Relaxed point defects in Bi2S2Se (Pnma)

Each is one defect in a periodic cell, named by the atoms that it adds and removes. Nearby atoms may have rearranged, and its site needn't be the most stable one. Unless it was free, the lattice is the bulk crystal's, which may come from another functional.

S in place of one Bi atom (Bi23S25Se12, charge +1), relaxed in r2SCAN+rVV10:
60
Lattice="0 0 11.1836 11.5883 0 0 0 12.0824 0" pbc="T T T"
Bi 1.783 3.03 0.282
Bi 1.839 7.068 0.314
Bi 1.836 11.079 0.308
S 7.071 2.987 0.588
S 7.225 6.957 0.723
S 7.218 11.109 0.717
S 11.059 3.031 1.47
S 11.079 7.056 1.486
S 11.073 11.095 1.48
Bi 5.733 0.968 1.726
Bi 5.733 5.026 1.718
Bi 5.986 9.043 1.99
Se 2.591 1.035 2.197
Se 2.587 5.016 2.197
Se 2.604 9.071 2.198
Se 8.196 1.225 3.419
Se 8.192 4.794 3.416
Se 8.368 9.05 3.477
Bi 0.183 1.045 3.731
Bi 0.18 5.055 3.728
Bi 0.177 9.091 3.669
S 5.359 3.013 4.112
S 5.266 7.036 4.175
S 5.27 11.077 4.168
S 7.348 3.005 4.585
S 1.398 3.054 5
S 1.419 7.075 4.975
S 1.418 11.115 4.979
Bi 7.576 6.989 5.386
Bi 7.581 11.098 5.379
Bi 3.994 9.061 5.809
Bi 3.974 0.945 6.044
Bi 3.965 5.103 6.042
S 10.199 0.948 6.201
S 10.196 5.06 6.204
S 10.237 9.047 6.225
S 6.376 9.052 6.979
S 6.338 0.982 7.098
S 6.331 5.061 7.095
Bi 11.364 3.007 7.486
Bi 11.456 7.026 7.479
Bi 11.458 11.072 7.477
Se 3.228 3.021 7.839
Se 3.292 7.116 7.812
Se 3.292 11.007 7.812
Se 8.978 3.032 9.006
Se 9.042 7.071 9.017
Se 9.043 11.069 9.015
Bi 5.727 3.016 9.168
Bi 5.734 7.064 9.272
Bi 5.727 11.065 9.271
S 0.529 1.018 9.735
S 0.531 5.03 9.733
S 0.564 9.067 9.78
S 4.407 0.981 10.484
S 4.411 5.077 10.483
S 4.482 9.069 10.598
Bi 9.771 1.011 10.875
Bi 9.776 5.041 10.875
Bi 9.813 9.07 10.913

Se in place of one Bi atom (Bi23S24Se13, charge +1), loosely relaxed in r2SCAN+rVV10:
60
Lattice="0 0 11.1836 11.5883 0 0 0 12.0824 0" pbc="T T T"
Bi 1.791 3.029 0.287
Bi 1.831 7.061 0.312
Bi 1.832 11.081 0.306
S 7.09 2.989 0.598
S 7.219 6.957 0.707
S 7.215 11.109 0.701
S 11.059 3.029 1.464
S 11.076 7.057 1.479
S 11.075 11.094 1.474
Bi 5.758 0.971 1.745
Bi 5.76 5.022 1.746
Bi 5.986 9.045 2.002
Se 2.588 1.033 2.196
Se 2.584 5.018 2.196
Se 2.612 9.068 2.186
Se 8.209 1.172 3.433
Se 8.206 4.848 3.429
Se 8.374 9.048 3.458
Bi 0.175 1.041 3.723
Bi 0.17 5.055 3.723
Bi 0.186 9.09 3.671
S 5.247 3.012 4.114
S 5.266 7.049 4.163
S 5.272 11.062 4.158
Se 7.338 3 4.799
S 1.39 3.052 4.994
S 1.418 7.072 4.972
S 1.417 11.116 4.976
Bi 7.584 6.99 5.366
Bi 7.59 11.089 5.361
Bi 3.997 9.062 5.838
Bi 3.946 0.951 6.01
Bi 3.942 5.099 6.01
S 10.206 0.954 6.206
S 10.198 5.053 6.21
S 10.244 9.047 6.216
S 6.335 1.017 7.026
S 6.328 5.022 7.032
S 6.37 9.057 6.999
Bi 11.381 3.006 7.494
Bi 11.456 7.025 7.484
Bi 11.459 11.07 7.481
Se 3.233 3.021 7.821
Se 3.298 7.102 7.819
Se 3.297 11.024 7.817
Se 8.982 3.03 8.999
Se 9.041 7.069 9.014
Se 9.041 11.071 9.009
Bi 5.719 3.024 9.187
Bi 5.737 7.073 9.284
Bi 5.733 11.07 9.275
S 0.529 1.018 9.734
S 0.531 5.029 9.733
S 0.564 9.067 9.777
S 4.415 0.995 10.489
S 4.419 5.072 10.489
S 4.505 9.075 10.578
Bi 9.77 1.013 10.87
Bi 9.774 5.036 10.872
Bi 9.81 9.069 10.906

Bi in place of one S atom (Bi25S23Se12, charge -1), loosely relaxed in r2SCAN+rVV10:
60
Lattice="0 0 11.1836 11.5883 0 0 0 12.0824 0" pbc="T T T"
Bi 1.875 3.035 0.277
Bi 1.856 7.059 0.272
Bi 1.856 11.074 0.279
Bi 7.452 2.991 0.641
S 7.165 7.047 0.661
S 7.17 11.004 0.65
S 11.085 3.021 1.382
S 11.067 7.074 1.398
S 11.071 11.068 1.402
Bi 5.781 0.869 1.895
Bi 5.779 5.113 1.914
Bi 5.935 9.038 1.945
Se 2.532 0.996 2.185
Se 2.529 5.05 2.183
Se 2.581 9.061 2.189
Se 8.251 0.957 3.456
Se 8.243 5.067 3.466
Se 8.334 9.056 3.461
Bi 0.081 1.028 3.641
Bi 0.077 5.073 3.649
Bi 0.155 9.092 3.651
S 5.205 3.013 4.199
S 5.246 7.105 4.277
S 5.249 11.01 4.278
S 1.334 3.057 4.849
S 1.379 7.065 4.932
S 1.377 11.117 4.929
Bi 7.563 3.001 5.291
Bi 7.612 7.031 5.356
Bi 7.609 11.054 5.354
Bi 3.967 9.064 5.949
Bi 3.946 1.017 5.952
Bi 3.939 5.031 5.95
S 10.258 0.98 6.199
S 10.252 5.039 6.193
S 10.256 9.038 6.192
S 6.306 0.999 7.098
S 6.304 5.039 7.091
S 6.283 9.058 7.173
Bi 11.565 3.007 7.432
Bi 11.491 7.032 7.458
Bi 11.485 11.056 7.461
Se 3.116 3.021 7.756
Se 3.227 7.038 7.831
Se 3.223 11.086 7.832
Se 9.129 3.027 8.905
Se 9.021 7.065 8.946
Se 9.024 11.066 8.941
Bi 5.699 3.025 9.298
Bi 5.668 7.05 9.293
Bi 5.655 11.067 9.294
S 0.645 0.999 9.655
S 0.628 5.034 9.674
S 0.535 9.065 9.711
S 4.385 1.027 10.566
S 4.371 5.044 10.566
S 4.404 9.068 10.588
Bi 9.868 0.99 10.777
Bi 9.842 5.05 10.789
Bi 9.771 9.062 10.843

Bi in place of one Se atom (Bi25S24Se11, charge -1), loosely relaxed in r2SCAN+rVV10:
60
Lattice="0 0 11.1836 11.5883 0 0 0 12.0824 0" pbc="T T T"
Bi 1.876 3.048 0.289
Bi 1.824 7.055 0.304
Bi 1.875 11.06 0.287
S 7.13 3.032 0.613
S 7.122 7.017 0.624
S 7.124 11 0.615
S 11.107 3.021 1.445
S 11.05 7.052 1.441
S 11.106 11.095 1.44
Bi 5.867 0.986 1.918
Bi 5.873 5.024 1.895
Bi 5.873 9.026 1.894
Se 2.64 1.007 2.16
Se 2.551 5.048 2.209
Se 2.542 9.055 2.206
Bi 8.589 0.993 3.222
Se 8.309 5.076 3.402
Se 8.307 8.998 3.41
Bi 0.227 1.04 3.692
Bi 0.106 5.063 3.688
Bi 0.1 9.091 3.691
S 5.283 3.022 4.176
S 5.216 7.041 4.173
S 5.284 11.061 4.174
S 1.385 3.117 4.976
S 1.332 7.08 4.961
S 1.387 11.033 4.977
Bi 7.692 3.01 5.24
Bi 7.689 11.05 5.25
Bi 7.562 7.027 5.302
Bi 4.038 1.014 5.915
Bi 3.941 5.031 5.929
Bi 3.94 9.08 5.921
S 10.304 0.985 6.248
S 10.21 5.01 6.23
S 10.196 9.05 6.238
S 6.356 1.003 7.07
S 6.246 5.115 7.131
S 6.247 8.987 7.12
Bi 11.487 3.016 7.517
Bi 11.426 7.028 7.503
Bi 11.486 11.039 7.509
Se 3.241 3.004 7.784
Se 3.145 7.054 7.793
Se 3.245 11.095 7.784
Se 9.039 3.025 8.993
Se 8.992 7.051 9.014
Se 9.042 11.082 9.002
Bi 5.594 7.057 9.211
Bi 5.682 3.043 9.267
Bi 5.676 11.072 9.262
S 0.569 1.012 9.732
S 0.52 5.039 9.749
S 0.522 9.051 9.753
S 4.435 1.023 10.493
S 4.364 5.02 10.565
S 4.355 9.108 10.565
Bi 9.808 1.01 10.869
Bi 9.755 5.031 10.893
Bi 9.757 9.064 10.895
